Relaxed point defects in ZnMnO3 (R-3)

Each is one defect in a periodic cell, named by the atoms that it adds and removes. Nearby atoms may have rearranged, and its site needn't be the most stable one. Unless it was free, the lattice is the bulk crystal's, which may come from another functional.

One O vacancy (Mn26O77Zn26, net moment 80 μB), relaxed in r2SCAN+U:
129
Lattice="-2.4805 10.0248 4.5853 9.922 -2.8642 4.5853 7.4415 7.1606 -4.5853" pbc="T T T"
Mn 7.388 7.141 -2.476
O 4.124 4.156 -1.274
O 9.089 4.121 -1.222
O 6.848 5.81 -1.182
O 11.731 5.771 -1.232
O 3.985 7.277 -1.224
O 6.615 8.392 -1.236
O 9.285 10.122 -1.221
O 6.479 11.584 -1.22
Zn 4.97 5.734 -0.462
Zn 7.442 10.023 -0.501
Zn 2.487 1.46 -0.399
Zn 14.895 5.696 -0.445
Zn 4.966 14.337 -0.435
Zn 10.051 5.533 -0.286
Zn 4.994 2.879 0.446
Zn 9.912 11.445 0.412
Zn 4.958 11.454 0.448
Zn 9.908 2.788 0.465
Zn 7.352 7.131 0.492
Zn 2.475 7.176 0.463
Zn 12.408 7.206 0.451
O 3.18 2.925 1.118
O 15.564 4.527 1.136
O 5.924 1.312 1.25
O 10.9 1.293 1.22
O 8.092 2.792 1.229
O 13.035 2.809 1.234
O 0.845 4.48 1.227
O 5.827 4.497 1.231
O 8.416 5.622 1.215
O 3.454 5.652 1.231
O 0.658 7.105 1.236
O 5.579 7.109 1.238
O 10.55 7.061 1.181
O 8.292 8.733 1.181
O 3.324 8.784 1.241
O 13.268 8.786 1.245
O 5.919 9.91 1.233
O 10.888 9.909 1.229
O 3.139 11.401 1.235
O 8.097 11.38 1.224
O 10.773 13.047 1.222
O 3.464 14.233 1.248
O 8.407 14.188 1.223
O 5.666 15.654 1.237
O 3.348 0.147 1.278
O 1.017 1.308 1.282
O 10.747 4.417 1.279
O 13.296 5.671 1.291
O 15.548 7.115 1.256
O 5.811 13.049 1.253
Mn 4.978 -0.017 2.207
Mn 9.929 -0.009 2.197
Mn 2.495 4.314 2.154
Mn 7.436 4.293 2.192
Mn 12.395 4.296 2.215
Mn 0 8.603 2.195
Mn 4.945 8.605 2.202
Mn 9.915 8.583 2.166
Mn 14.89 8.607 2.206
Mn 2.484 12.902 2.188
Mn 7.448 12.874 2.184
Mn 12.401 12.889 2.186
Mn 7.447 1.419 2.401
Mn 12.405 1.436 2.392
Mn 2.56 1.476 2.408
Mn 0.006 5.739 2.401
Mn 4.956 5.739 2.402
Mn 9.907 5.722 2.426
Mn 14.855 5.741 2.389
Mn 2.472 10.042 2.4
Mn 7.433 10.011 2.371
Mn 12.403 10.026 2.399
Mn 4.981 14.321 2.411
Mn 9.92 14.299 2.378
O 11.437 0.11 3.348
O 9.075 1.254 3.347
O 4.004 4.414 3.338
O 1.631 5.566 3.344
O 6.594 5.559 3.35
O 9.252 7.223 3.342
O 6.475 8.7 3.343
O 11.426 8.689 3.334
O 9.067 9.828 3.323
O 6.785 11.504 3.348
O 11.533 14.137 3.329
O 9.28 -1.364 3.363
O 6.504 0.081 3.359
O 4.161 1.233 3.412
O 6.787 2.932 3.352
O 11.741 2.921 3.365
O 8.947 4.406 3.366
O 11.527 5.551 3.378
O -0.659 7.237 3.356
O 4.299 7.236 3.369
O 14.229 7.248 3.38
O 1.511 8.715 3.358
O -0.844 9.865 3.359
O 4.1 9.857 3.362
O 14.027 9.867 3.364
O 1.814 11.537 3.351
O 11.739 11.525 3.358
O 3.992 13.005 3.369
O 8.954 12.985 3.351
O 13.916 13.005 3.353
Zn 4.974 2.888 4.14
Zn 2.476 7.162 4.125
Zn 12.405 7.164 4.139
Zn 9.915 11.436 4.121
Zn 4.959 11.453 4.136
Zn 9.923 2.85 4.151
Zn 7.436 7.167 4.154
Zn 7.447 4.301 5.048
Zn 0.028 8.592 5.026
Zn 4.957 8.589 5.046
Zn 9.926 8.598 5.039
Zn 12.364 12.871 5.028
Zn 9.938 -0.029 5.07
O 8.411 2.762 5.824
O 5.622 4.229 5.815
O 8.297 5.911 5.821
O 5.932 7.051 5.82
O 10.888 7.059 5.818
O 3.136 8.514 5.815
O 8.105 8.523 5.813
O 5.816 10.198 5.816
O 10.783 10.212 5.802
Mn 7.449 7.163 6.989
